Relaxed structures: Zn0.125Cd0.875Te/Cd0.4375Mg0.5625Se0.625Te0.375 on Zn0.25Cd0.75Te(001)

Each layer is strained to the substrate's lattice, and an alloy is one quasirandom cell.

Bulk Cd0.4375Mg0.5625Se0.625Te0.375, strained in its (001) plane (7 Cd, 9 Mg, 10 Se and 6 Te atoms), relaxed in r2SCAN+rVV10:
32
Lattice="9.0764 0 0 0 9.0764 0 0 0 11.639" pbc="T T T"
Mg 4.537 4.537 0.422
Cd 0.003 4.521 0.547
Cd 0.098 0.019 0.632
Cd 4.457 0.023 0.583
Se 2.306 0.031 2.142
Te 2.346 4.495 2.11
Te 6.73 4.489 2.113
Te 6.786 0.034 2.16
Mg 2.411 2.131 3.632
Cd 2.381 6.885 3.623
Cd 6.695 6.784 3.743
Mg 6.644 2.273 3.793
Te 0.036 2.282 5.102
Se 4.482 2.232 5.208
Te 0.04 6.801 5.199
Se 4.496 6.84 5.272
Mg 4.424 4.533 6.516
Mg 4.535 0.006 6.628
Mg 0.137 4.509 6.739
Cd 9.072 0.036 6.783
Se 6.715 0.016 8.089
Se 2.357 0.052 8.065
Se 2.335 4.488 8.059
Te 6.765 4.543 8.066
Mg 2.286 2.262 9.417
Cd 2.284 6.82 9.412
Mg 6.782 2.158 9.523
Mg 6.785 6.943 9.509
Se 0.029 2.233 10.734
Se 4.502 2.28 10.774
Se 4.553 6.815 10.831
Se 9.062 6.845 10.799

A superlattice of the two layers (32 Cd, 12 Mg, 13 Se, 35 Te and 4 Zn atoms), relaxed in r2SCAN:
96
Lattice="9.0764 0 0 0 9.0764 0 0 0 37.1456" pbc="T T T"
Cd 4.569 0.023 0.821
Cd 4.548 4.505 0.775
Zn 9.053 0.038 0.948
Cd 9.069 4.491 0.899
Te 2.204 0.008 2.376
Te 6.876 0.106 2.468
Te 6.77 4.422 2.518
Te 2.31 4.526 2.461
Zn 6.813 2.251 4.046
Cd 6.804 6.818 4.027
Cd 2.284 2.239 4.082
Cd 2.275 6.834 4.051
Te 4.659 2.256 5.612
Te 8.973 2.27 5.596
Te 4.545 6.805 5.702
Te 9.073 6.8 5.686
Cd 4.558 0.021 7.32
Cd 9.06 0.024 7.297
Cd 4.558 4.504 7.33
Cd 9.062 4.507 7.312
Te 2.263 0.008 8.95
Te 2.257 4.533 8.979
Te 6.824 4.538 9.009
Te 6.817 9.075 8.98
Cd 2.24 2.256 10.637
Cd 6.837 2.254 10.644
Cd 2.236 6.824 10.647
Cd 6.835 6.822 10.651
Te 9.075 2.174 12.342
Te 4.54 2.275 12.252
Te 4.545 6.804 12.277
Te 9.063 6.919 12.369
Cd 4.567 0.015 13.918
Zn 9.052 0.026 13.895
Cd 4.582 4.526 13.928
Cd 9.043 4.534 13.892
Te 2.157 0.003 15.394
Te 6.922 0.103 15.494
Te 2.261 4.547 15.502
Te 6.827 4.445 15.631
Cd 2.239 2.241 17.096
Zn 6.849 2.228 17.102
Cd 2.226 6.847 17.1
Cd 6.848 6.86 17.115
Te 4.64 2.254 18.584
Te 8.985 2.242 18.688
Te 4.526 6.835 18.708
Te 0.011 6.837 18.824
Mg 4.551 4.514 20.204
Cd 4.487 0.046 20.341
Cd 9.061 4.498 20.391
Cd 0.066 0.046 20.472
Se 2.328 0.059 21.918
Te 2.367 4.47 21.898
Te 6.702 4.486 21.939
Te 6.759 0.042 21.999
Mg 2.425 2.132 23.439
Cd 2.388 6.893 23.386
Mg 6.64 2.28 23.611
Cd 6.675 6.784 23.557
Te 0.041 2.289 24.877
Se 4.481 2.228 25.01
Te 0.047 6.796 24.966
Se 4.474 6.838 25.072
Mg 4.412 4.526 26.291
Mg 4.529 0.006 26.411
Cd 9.067 0.037 26.541
Mg 0.127 4.511 26.506
Se 2.353 0.057 27.82
Se 2.325 4.476 27.806
Te 6.757 4.537 27.816
Se 6.71 0.011 27.851
Cd 2.29 6.812 29.135
Mg 2.294 2.26 29.16
Mg 6.787 6.929 29.249
Mg 6.78 2.158 29.266
Se 0.035 2.236 30.439
Se 4.5 2.292 30.507
Se 9.067 6.842 30.505
Se 4.553 6.802 30.56
Mg 4.526 4.538 31.798
Cd 4.435 0.021 31.931
Cd 0.009 4.521 31.882
Cd 0.114 0.021 31.961
Se 2.295 0.031 33.506
Te 6.792 0.043 33.451
Te 2.322 4.504 33.482
Te 6.751 4.487 33.453
Mg 2.384 2.141 34.98
Cd 6.721 6.807 35.035
Cd 2.339 6.886 35.006
Mg 6.687 2.255 35.092
Se 4.511 2.246 36.437
Te 0.02 2.136 36.493
Se 4.533 6.818 36.541
Te 9.066 6.926 36.609
